Relaxed point defects in Na2HgCl4 (Pbam)

Each is one defect in a periodic cell, named by the atoms that it adds and removes. Nearby atoms may have rearranged, and its site needn't be the most stable one. Unless it was free, the lattice is the bulk crystal's, which may come from another functional.

S in place of one Cl atom (Cl31Hg8Na16S, charge -1), loosely relaxed in r2SCAN+rVV10:
56
Lattice="-7.0481 0 7.992 -7.0481 0 -7.992 0 -11.6388 0" pbc="T T T"
Hg -6.914 -11.594 -7.829
S -5.409 -11.111 -5.996
Na -6.339 -8.179 -5.998
Cl -8.778 -6.198 -6.001
Cl -5.296 -5.442 -6.001
Na -7.828 -3.51 -5.994
Hg -6.914 -11.595 -4.165
Cl -8.006 -9.002 -3.988
Cl -4.356 -8.312 -3.951
Hg -3.561 -5.806 -3.996
Cl -6.172 -2.665 -3.994
Cl -9.784 -3.369 -3.946
Cl -8.562 -0.498 -2.235
Cl -12.087 -11.194 -2.085
Na -9.872 -9.495 -2.077
Na -6.388 -7.962 -2.035
Cl -5.343 -5.337 -1.964
Na -7.74 -3.671 -2.011
Na -11.339 -2.228 -1.976
Na -4.288 -2.224 -2.021
Cl -5.043 -11.194 -1.911
Na -2.826 -9.498 -1.919
Cl -8.796 -6.295 -1.928
Cl -11.403 -8.303 -0.05
Cl -2.739 -3.372 -0.052
Hg -6.977 -11.611 -0.047
Cl -7.923 -9.21 -0.035
Cl -0.958 -9.005 -0.012
Cl -4.438 -8.227 0.029
Hg -10.609 -5.806 -0.003
Hg -3.523 -5.828 0.016
Cl -9.708 -3.338 0.002
Cl -13.223 -2.666 -0.003
Cl -6.223 -2.445 0.021
Cl -5.295 -11.044 1.992
Na -9.906 -9.51 1.994
Na -2.831 -9.546 1.997
Na -6.418 -7.926 1.996
Cl -8.785 -6.358 1.99
Cl -5.374 -5.266 1.993
Na -7.759 -3.681 1.996
Na -11.334 -2.141 1.996
Na -4.241 -2.129 1.998
Cl -1.994 -0.574 1.995
Cl -8.821 -0.492 1.994
Hg -6.975 -11.609 4.039
Cl -7.925 -9.207 4.026
Cl -4.44 -8.231 3.965
Hg -3.52 -5.829 3.977
Cl -9.707 -3.331 3.989
Cl -6.221 -2.448 3.972
Cl -8.794 -6.292 5.93
Na -6.39 -7.962 6.032
Cl -5.339 -5.336 5.966
Na -7.743 -3.668 6.003
Cl -8.564 -0.5 6.231

S in place of one Cl atom (Cl31Hg8Na16S, charge +1), loosely relaxed in r2SCAN+rVV10:
56
Lattice="-7.0481 0 7.992 -7.0481 0 -7.992 0 -11.6388 0" pbc="T T T"
Na -7.768 -3.558 -6.051
Na -6.58 -7.736 -5.906
Cl -6.088 -2.276 -4.204
Hg -6.973 -11.462 -4.077
Cl -7.95 -9.085 -4.011
Cl -4.421 -8.248 -3.989
Hg -3.56 -5.803 -3.971
Cl -9.739 -3.42 -3.933
Cl -5.209 -11.039 -2.074
Na -9.849 -9.649 -2.128
Cl -5.43 -5.197 -2.078
Na -7.675 -3.507 -2.086
Na -4.193 -2.082 -2.078
Cl -8.751 -0.55 -2.106
Na -2.842 -9.358 -1.964
Na -6.394 -7.901 -1.984
Na -11.224 -2.014 -1.986
Cl -1.781 -0.472 -1.973
Cl -8.854 -6.409 -1.885
Cl -12.372 -5.548 -1.797
Cl -7.974 -9.224 -0.057
Cl -2.698 -3.333 -0.06
Cl -13.178 -2.59 -0.072
Hg -0.174 -0.089 -0.051
Hg -7.049 -11.614 -0.041
Cl -0.923 -9.061 0.029
Cl -4.439 -8.148 -0.013
Hg -3.605 -5.725 -0.025
Hg -10.506 -5.638 -0.005
Cl -9.551 -3.216 -0.043
Cl -6.131 -2.356 -0.021
Cl -11.723 -9.43 0.771
S -12.432 -11.184 1.614
Cl -5.25 -11.016 1.93
Cl -8.883 -6.478 1.884
Cl -12.31 -5.348 1.899
Na -11.134 -2.247 1.904
Na -2.865 -9.487 1.959
Na -6.334 -7.953 2
Cl -1.74 -6.187 1.973
Cl -5.402 -5.277 2.024
Na -7.659 -3.66 1.98
Na -4.207 -2.102 2.019
Cl -1.881 -0.538 2.09
Cl -8.864 -0.421 2.1
Na -9.534 -9.316 2.211
Cl -9.654 -3.402 3.942
Hg -6.952 0 3.946
Cl -4.364 -8.218 4.009
Hg -3.529 -5.819 3.994
Cl -6.153 -2.458 4.026
Cl -7.801 -9.162 4.093
Cl -5.209 -11.063 5.88
Na -6.444 -8.009 6.029
Cl -8.812 -6.335 5.957
Na -7.679 -3.762 5.996

S in place of one Cl atom (Cl31Hg8Na16S, charge +3), loosely relaxed in r2SCAN+rVV10:
56
Lattice="-7.0481 0 7.992 -7.0481 0 -7.992 0 -11.6388 0" pbc="T T T"
Hg -7.082 -11.604 -7.934
S -5.655 -10.953 -6.029
Na -6.425 -7.829 -6.007
Cl -5.27 -5.191 -5.963
Na -7.759 -3.773 -5.983
Hg -7.054 -11.604 -4.051
Cl -4.428 -8.278 -4.102
Cl -6.159 -2.345 -4.076
Cl -7.929 -9.224 -4.013
Cl -9.726 -3.462 -3.996
Cl -8.662 -0.559 -2.27
Cl -5.119 -11.159 -2.095
Na -9.905 -9.493 -1.962
Na -2.867 -9.437 -2.039
Na -6.376 -7.881 -2.034
Cl -8.83 -6.464 -2.011
Cl -5.332 -5.174 -2.047
Na -7.743 -3.721 -2.005
Na -11.265 -2.153 -2.007
Na -4.23 -2.243 -1.966
Cl -12.236 -11.108 -1.876
Cl -12.38 -5.32 -1.828
Cl -1.671 -0.511 -1.724
Cl -7.826 -9.278 -0.092
Cl -9.694 -3.386 -0.062
Hg -6.947 -11.618 0.033
Cl -0.899 -9.173 -0.036
Cl -4.426 -8.181 -0.038
Hg -10.551 -5.86 -0.001
Hg -3.59 -5.81 0.018
Cl -2.644 -3.485 0.001
Cl -6.216 -2.379 0.009
Cl -11.471 -8.342 0.135
Cl -13.236 -2.377 0.098
Cl -8.806 -6.423 1.905
Cl -5.151 -11.098 2.015
Na -2.889 -9.434 1.987
Na -9.678 -9.326 1.974
Na -6.35 -7.916 1.999
Cl -1.763 -6.45 1.988
Na -7.73 -3.712 1.984
Na -11.151 -2.2 1.98
Na -4.245 -2.239 2.006
Cl -1.889 -0.55 1.99
Cl -8.964 -0.428 1.97
Cl -5.361 -5.239 2.065
Hg -6.971 -11.622 3.949
Cl -7.853 -9.283 4.033
Cl -4.4 -8.232 4.028
Hg -10.572 -5.839 3.99
Hg -3.57 -5.833 4.002
Cl -9.658 -3.431 4.019
Cl -6.233 -2.374 4.049
Cl -8.846 -6.496 5.908
Na -6.339 -7.986 5.995
Na -7.716 -3.785 6.031

S in place of one Cl atom (Cl31Hg8Na16S, atomic moments summing to 0.7 μB), relaxed in r2SCAN+rVV10:
56
Lattice="-7.0481 0 7.992 -7.0481 0 -7.992 0 -11.6388 0" pbc="T T T"
S -5.464 -11.227 -6.001
Na -6.447 -7.978 -5.99
Cl -8.782 -6.281 -6
Cl -5.295 -5.357 -6.006
Na -7.785 -3.639 -6.007
Cl -4.402 -8.361 -4.055
Cl -6.171 -2.512 -4.054
Hg -7.026 -11.599 -4.036
Cl -7.993 -9.085 -3.968
Hg -3.561 -5.836 -4.008
Cl -9.755 -3.4 -3.981
Cl -8.711 -0.544 -2.105
Cl -12.198 -11.192 -2.048
Cl -5.149 -11.178 -1.98
Na -9.911 -9.542 -2.025
Na -2.854 -9.532 -1.978
Na -6.386 -7.931 -2.038
Cl -5.352 -5.299 -2.041
Na -7.744 -3.66 -1.996
Na -11.323 -2.222 -1.995
Na -4.245 -2.192 -2.039
Cl -8.825 -6.327 -1.931
Cl -7.871 -9.207 -0.062
Hg -14.056 -11.596 0.027
Hg -7.005 -11.63 -0.009
Cl -0.95 -9.076 -0.029
Cl -11.454 -8.365 0.049
Cl -4.417 -8.233 -0.013
Hg -10.61 -5.836 -0.004
Hg -3.535 -5.83 -0.011
Cl -9.704 -3.37 -0.011
Cl -2.711 -3.394 -0.033
Cl -13.222 -2.53 0.032
Cl -6.206 -2.437 0.01
Cl -5.248 -11.085 1.992
Na -2.831 -9.506 2.001
Na -9.728 -9.359 1.975
Na -6.355 -7.92 1.996
Cl -8.809 -6.396 1.984
Cl -5.357 -5.273 1.989
Na -7.744 -3.719 1.994
Na -11.201 -2.196 1.978
Na -4.221 -2.142 1.992
Cl -1.879 -0.551 1.995
Cl -8.875 -0.433 1.994
Hg -7.01 -11.628 3.989
Cl -7.874 -9.207 4.034
Cl -4.415 -8.233 3.999
Hg -3.535 -5.832 3.985
Cl -9.7 -3.364 3.981
Cl -6.216 -2.438 3.966
Cl -8.819 -6.321 5.914
Na -6.387 -7.946 6.035
Cl -5.348 -5.312 6.018
Na -7.742 -3.656 5.991
Cl -8.703 -0.539 6.097

S in place of one Cl atom (Cl31Hg8Na16S, charge +2, atomic moments summing to 0.8 μB), loosely relaxed in r2SCAN+rVV10:
56
Lattice="-7.0481 0 7.992 -7.0481 0 -7.992 0 -11.6388 0" pbc="T T T"
Na -7.786 -3.602 -6.035
Na -6.54 -7.657 -5.86
Cl -6.077 -2.244 -4.211
Hg -7.053 -11.527 -3.965
Cl -7.917 -9.137 -4.042
Cl -4.428 -8.228 -4.021
Hg -3.549 -5.8 -3.962
Cl -9.726 -3.414 -3.963
Cl -5.208 -11.053 -2.079
Na -9.839 -9.633 -2.129
Cl -5.422 -5.177 -2.072
Na -7.689 -3.556 -2.079
Cl -8.818 -0.557 -2.08
Na -2.871 -9.354 -1.997
Na -6.387 -7.876 -1.976
Cl -1.768 -6.405 -2.005
Na -4.205 -2.126 -2.045
Na -11.213 -2.023 -2.023
Cl -1.821 -0.477 -1.966
Cl -8.864 -6.431 -1.903
Cl -12.366 -5.46 -1.784
Cl -7.95 -9.236 -0.072
Cl -2.685 -3.364 -0.055
Cl -9.57 -3.209 -0.053
Cl -13.223 -2.427 -0.054
Hg -0.193 -0.062 -0.128
Hg -7.051 -11.616 -0.009
Cl -0.864 -9.171 0.002
Cl -4.421 -8.159 -0.015
Hg -3.627 -5.727 -0.018
Hg -10.485 -5.636 -0.011
Cl -6.153 -2.352 -0.014
Cl -11.687 -9.461 0.783
S -12.441 -11.164 1.596
Cl -8.878 -6.487 1.872
Cl -12.304 -5.251 1.877
Na -11.092 -2.274 1.942
Cl -5.221 -11.03 1.954
Na -2.868 -9.483 1.962
Na -6.3 -7.952 1.996
Cl -1.757 -6.257 1.962
Cl -5.4 -5.267 2.042
Na -7.658 -3.672 1.972
Na -4.209 -2.104 2
Cl -1.823 -0.545 2.028
Cl -8.944 -0.387 2.098
Na -9.478 -9.266 2.196
Hg -6.97 -0.005 3.909
Cl -4.364 -8.225 4.03
Hg -3.529 -5.812 3.991
Cl -9.627 -3.425 3.971
Cl -6.17 -2.427 4.036
Cl -7.79 -9.195 4.103
Cl -5.251 -11.052 5.946
Na -6.429 -7.937 5.967
Na -7.689 -3.807 5.993
